Relaxed surfaces of La2BaThB4O12 (P-1)

Miller indices refer to the conventional cell with roughly a = 10.3 Å, b = 6.0 Å, c = 9.8 Å, alpha = 90.0°, beta = 121.6°, gamma = 90.0°. A slab's termination, or an adsorbate's site, needn't be the most stable one. Unless it was free, the lattice is the bulk crystal's, which may come from another functional.

A (110) slab (24 B, 6 Ba, 12 La, 72 O and 6 Th atoms), relaxed in r2SCAN:
120
Lattice="9.7868 0 0 4.3869 10.5993 0 0 0 30.3939" pbc="T T F"
O 2.177 3.789 7.917
O 4.615 3.511 8.313
O 10.624 8.23 8.309
B 3.341 4.032 8.524
O 8.013 2.44 8.724
B 10.643 9.53 8.687
O 9.56 10.398 8.658
La 10.903 6.026 8.853
O 6.452 7.97 8.907
La 5.53 5.82 8.988
Ba 0.893 1.821 9.225
B 8.196 3.662 9.317
O 4.114 7.832 9.286
B 5.278 8.574 9.278
O 11.763 10.131 9.294
Th 5.858 1.816 9.498
O 9.404 4.277 9.469
O 3.314 5.096 9.484
O 7.076 4.233 9.904
O 5.223 9.817 9.876
O 3.515 1.444 10.138
O 9.382 6.969 10.724
Ba 7.885 9.429 10.723
O 11.725 7.054 10.917
Th 12.933 9.344 11.042
B 3.43 2.455 11.051
B 10.483 7.595 11.216
O 5.573 5.872 11.325
O 9.304 1.06 11.539
O 6.925 1.324 11.531
O 2.247 3.003 11.475
O 4.628 3.029 11.458
B 8.189 1.786 11.858
O 10.499 8.796 11.872
La 3.226 5.253 12.015
La 8.11 5.363 12.016
B 5.653 7.107 11.96
O 4.464 7.753 12.205
O 6.86 7.538 12.38
O 8.296 2.932 12.608
O 2.2 0.285 12.912
O 10.592 4.901 12.891
O 4.592 0.133 13.211
B 3.352 0.702 13.475
La 10.693 2.425 13.496
O 12.621 9.68 13.528
La 5.749 2.46 13.613
B 10.648 6.054 13.636
O 9.519 6.802 13.822
O 6.674 4.802 13.932
O 4.314 4.621 14.075
O 11.866 6.53 14.09
B 8.293 0.214 14.322
O 3.351 1.825 14.287
Th 10.272 9.109 14.264
B 5.479 5.302 14.371
Ba 5.474 8.965 14.383
O 7.073 0.692 14.761
O 9.442 0.785 14.763
O 5.361 6.385 15.193
O 8.099 8.684 15.201
O 9.417 3.684 15.63
O 2 3.778 15.633
Ba 7.986 6.104 16.01
B 7.981 9.766 16.023
O 5.723 2.644 16.107
B 10.567 4.255 16.072
Th 3.188 5.96 16.129
O 11.381 8.538 16.303
O 9.146 10.448 16.318
O 6.786 10.266 16.462
O 3.942 8.267 16.572
La 3.324 2.01 16.781
B 12.598 9.015 16.758
La 8.167 2.045 16.898
B 5.721 3.767 16.919
O 10.626 5.389 16.866
O 4.481 4.337 17.183
O 6.873 4.184 17.482
O 12.654 10.168 17.502
O 0.777 1.537 17.786
O 6.6 7.531 18.014
O 8.996 7.315 18.189
B 7.807 7.962 18.434
La 5.35 9.706 18.378
La 10.234 9.816 18.378
B 10.671 2.683 18.535
O 2.961 6.272 18.522
O 4.445 1.44 18.936
O 6.826 1.466 18.919
O 2.148 3.145 18.863
O 9.556 3.41 18.854
O 7.888 9.196 19.069
B 12.764 7.474 19.178
B 5.643 2.015 19.343
Th 10.313 5.724 19.352
O 11.522 8.014 19.477
Ba 5.575 5.64 19.671
O 4.078 8.099 19.67
O 5.558 3.025 20.256
O 1.998 0.236 20.49
O 8.237 5.251 20.517
O 9.456 0.192 20.924
Th 3.215 2.654 20.896
O 10.146 9.972 20.91
B 0.877 0.807 21.077
O 11.484 4.938 21.1
B 8.182 6.494 21.116
O 9.346 7.237 21.108
Ba 8.18 2.648 21.169
La 7.93 9.248 21.406
O 7.008 7.099 21.487
La 12.344 9.043 21.541
O 1.06 2.029 21.669
O 3.9 4.67 21.735
B 2.817 5.538 21.707
B 5.732 0.437 21.87
O 4.458 0.958 22.081
O 2.836 6.838 22.085
O 6.897 0.68 22.477

A (011) slab (24 B, 6 Ba, 12 La, 72 O and 6 Th atoms), relaxed in r2SCAN:
120
Lattice="10.2706 0 0 5.066 10.2226 0 0 0 29.753" pbc="T T F"
O 6.009 4.529 7.648
O 7.697 8.367 7.86
O 5.024 8.26 8.035
O 10.132 8.582 8.075
B 8.916 8.043 8.358
O 12.892 8.368 8.4
La 11.356 6.438 8.526
B 6.481 3.64 8.602
B 14.132 7.851 8.601
O 6.274 2.302 8.688
O 2.193 4.361 8.68
Th 6.473 6.475 8.657
O 10.11 4.342 8.889
Ba 1.262 0.199 8.975
B 11.328 3.721 9.114
La 6.389 0.039 9.215
O 8.908 6.918 9.223
O 4.012 6.74 9.482
O 3.905 0.691 9.741
O 7.122 4.308 9.659
O 11.359 2.61 9.916
O 8.824 0.854 10.006
Ba 3.814 3.235 10.493
B 8.937 10.005 10.736
La 9.023 3.226 10.778
O 11.522 6.816 10.835
O 6.515 6.761 10.948
B 14.01 10.024 10.857
O 4.94 9.439 11.243
O 7.762 9.456 11.232
O 10.127 9.471 11.208
O 12.876 9.367 11.297
B 11.541 5.614 11.528
B 6.455 5.577 11.696
La 8.992 7.181 11.731
Th 3.778 7.173 11.791
O 10.357 5.02 11.853
O 12.762 5.168 11.949
O 5.213 5.134 12.058
O 7.603 5.049 12.218
O 2.674 1.771 12.692
O 10.194 1.699 12.812
O 5.082 1.94 12.872
O 7.824 1.943 12.895
Th 6.458 10.003 13.126
B 3.882 1.38 13.206
B 8.976 1.345 13.335
La 11.451 10.021 13.269
O 12.648 7.652 13.611
O 5.252 7.77 13.578
O 7.584 7.842 13.722
O 10.292 7.763 13.703
O 3.86 0.254 14.021
Ba 11.572 3.736 13.972
La 6.375 3.756 14.031
B 11.455 7.143 14.11
B 6.421 7.173 14.052
O 8.921 0.288 14.236
O 3.941 4.207 14.72
O 8.897 4.276 14.892
O 6.443 6.093 14.861
O 11.399 6.162 15.033
O 6.419 10.081 15.517
B 3.885 3.226 15.643
B 8.919 3.196 15.701
La 8.964 6.613 15.722
O 11.48 10.115 15.732
Ba 3.768 6.633 15.781
O 7.756 2.527 16.031
O 5.048 2.606 16.05
O 2.692 2.717 16.142
O 10.087 2.599 16.175
B 6.363 9.025 16.418
La 3.889 0.348 16.484
B 11.458 8.989 16.547
Th 8.882 0.367 16.627
O 7.515 8.426 16.858
O 10.258 8.429 16.881
O 5.146 8.67 16.941
O 12.665 8.598 17.061
O 7.737 5.32 17.535
O 10.126 5.235 17.695
O 2.578 5.201 17.804
O 4.982 5.349 17.9
La 6.348 3.188 18.022
Th 11.562 3.196 17.962
B 8.885 4.792 18.057
B 3.798 4.755 18.225
O 5.213 0.898 18.545
O 7.577 0.913 18.52
O 10.4 0.93 18.51
O 2.464 1.002 18.456
O 8.825 3.608 18.805
B 1.33 0.345 18.896
O 3.818 3.553 18.918
B 6.402 0.364 19.017
La 6.317 7.143 18.975
Ba 11.526 7.134 19.26
O 6.516 9.515 19.747
O 3.98 7.759 19.837
O 11.434 9.678 20.012
O 8.217 6.061 20.094
O 11.328 3.629 20.271
La 3.885 0.107 20.538
O 6.432 3.451 20.53
B 4.012 6.648 20.639
Ba 14.078 10.17 20.778
O 5.229 6.027 20.864
Th 8.866 3.894 21.096
O 13.147 6.008 21.073
O 9.065 8.067 21.065
B 11.478 2.518 21.152
La 3.983 3.931 21.227
B 8.859 6.729 21.151
O 2.448 2.001 21.353
B 6.424 2.326 21.395
O 5.207 1.787 21.678
O 10.315 2.109 21.718
O 7.643 2.002 21.893
O 9.331 5.84 22.105

A (010) slab (16 B, 4 Ba, 8 La, 48 O and 4 Th atoms), relaxed in r2SCAN:
80
Lattice="9.7868 0 0 4.4468 8.7732 0 0 0 26.8704" pbc="T T F"
O 0.794 0.689 7.522
O 8.636 2.164 7.526
B 9.995 1.896 7.711
O 7.165 5.719 8.243
B 8.309 6.472 8.207
O 10.669 2.969 8.31
O 8.293 7.85 8.273
O 9.524 5.824 8.36
Ba 3.358 3.602 8.837
La 5.896 7.909 8.981
Th 8.511 3.745 9.062
La 10.587 7.971 9.17
O 11.988 5.921 9.686
O 4.855 1.44 9.892
B 3.368 6.582 9.908
O 13.144 7.955 9.914
O 7.212 1.459 10.034
B 6.026 2.144 10.017
O 6.091 3.53 10.014
O 4.582 5.914 10.006
O 1.292 0.806 10.781
B 1.22 2.182 10.839
O 9.752 2.777 10.92
O 2.377 2.873 11.051
O 8.277 5.234 11.06
B 8.293 6.614 11.052
O 7.074 7.231 11.126
O 9.445 7.359 11.092
La 8.638 0.704 11.876
Th 5.888 5.121 11.869
La 3.628 0.781 11.991
Ba 10.87 5.088 12.014
O 5 2.942 12.68
O 3.702 5.343 12.777
O 4.771 7.423 12.813
O 6.191 0.897 12.926
B 6.176 2.264 12.9
B 3.605 6.705 12.914
O 7.34 3.016 12.98
O 12.192 7.355 13.024
O 2.161 1.438 13.846
O 7.013 5.777 13.89
O 8.162 7.896 13.945
B 10.748 2.088 13.956
B 8.178 6.529 13.97
O 9.582 1.37 14.058
O 10.652 3.451 14.094
O 9.353 5.851 14.191
Ba 3.483 3.705 14.856
La 10.725 8.012 14.88
Th 8.465 3.672 15.002
La 5.715 8.089 14.995
O 7.28 1.562 15.744
O 4.908 1.434 15.778
B 6.06 2.18 15.818
O 6.076 3.559 15.811
O 11.976 5.921 15.82
O 4.602 6.016 15.951
B 13.133 6.611 16.031
O 13.062 7.987 16.089
O 7.141 7.334 16.837
O 9.771 2.879 16.864
O 8.262 5.263 16.856
B 8.327 6.649 16.854
O 1.209 0.838 16.957
B 1.198 2.211 16.962
O 9.498 7.353 16.978
O 2.365 2.872 17.185
La 3.767 0.822 17.7
Th 5.842 5.048 17.808
La 8.457 0.885 17.889
Ba 10.996 5.191 18.033
O 4.83 2.969 18.511
O 6.06 0.943 18.598
O 7.189 3.074 18.627
O 3.684 5.824 18.561
B 6.044 2.321 18.663
B 4.358 6.897 19.159
O 5.717 6.629 19.345
O 13.559 8.104 19.349

A (001) slab (16 B, 4 Ba, 8 La, 48 O and 4 Th atoms), relaxed in r2SCAN:
80
Lattice="5.9628 0 0 0.0389 10.2705 0 0 0 31.1701" pbc="T T F"
O 2.26 6.19 7.868
Ba 1.525 8.957 7.932
O 2.28 1.404 7.954
La 1.457 3.802 8.352
O 5.571 5.148 8.883
O 5.493 7.604 8.858
O 5.46 0.008 9.004
O 5.587 2.448 9.017
B 2.578 6.329 9.164
B 2.573 1.277 9.256
B 5.526 6.384 9.467
B 5.567 1.222 9.618
O 2.726 7.536 9.845
O 2.672 0.087 9.976
O 2.588 5.19 9.986
O 2.583 2.418 10.08
Th 4.548 8.862 10.667
La 4.517 3.873 10.785
O 5.433 6.418 10.863
O 5.608 1.194 11.021
O 0.748 3.831 11.869
O 0.621 8.871 11.973
Th 1.701 1.268 12.142
La 1.618 6.356 12.083
O 3.544 10.051 12.741
O 3.472 2.668 12.849
O 3.628 7.719 12.75
O 3.541 5.029 12.869
B 0.647 3.82 13.246
B 0.67 8.915 13.36
B 3.556 8.881 13.488
B 3.576 3.847 13.58
O 0.756 2.604 13.868
O 0.55 5.006 13.921
O 0.888 10.119 13.973
O 0.626 7.76 14.092
O 3.619 8.835 14.843
Ba 4.661 1.223 14.913
O 3.83 3.882 14.904
La 4.619 6.332 14.872
O 2.388 1.112 16.266
Ba 1.558 3.771 16.257
O 2.638 6.43 16.327
La 1.638 8.933 16.298
O 5.632 7.505 17.078
O 5.369 5.145 17.197
O 5.707 10.258 17.249
O 5.462 2.39 17.302
B 2.642 1.147 17.59
B 2.702 6.384 17.682
B 5.588 6.349 17.81
B 5.572 1.174 17.924
O 2.747 2.326 18.321
O 2.716 10.236 18.302
O 2.714 5.214 18.429
O 2.63 7.546 18.42
Th 4.517 3.726 19.028
La 4.64 8.909 19.087
O 5.637 6.394 19.197
O 5.47 1.163 19.301
O 0.61 3.8 20.149
O 0.825 8.847 20.307
La 1.702 1.121 20.385
Th 1.709 6.403 20.503
O 3.636 2.576 21.09
O 3.546 4.907 21.194
O 3.669 10.075 21.184
O 3.532 7.728 21.325
B 0.651 3.773 21.552
B 0.731 8.881 21.703
B 3.646 3.717 21.914
B 3.679 8.935 22.006
O 0.632 2.546 22.153
O 0.758 4.986 22.167
O 0.765 7.66 22.313
O 0.686 10.116 22.287
La 4.761 1.192 22.818
O 3.938 3.59 23.216
Ba 4.733 6.308 23.238
O 3.998 9.075 23.302
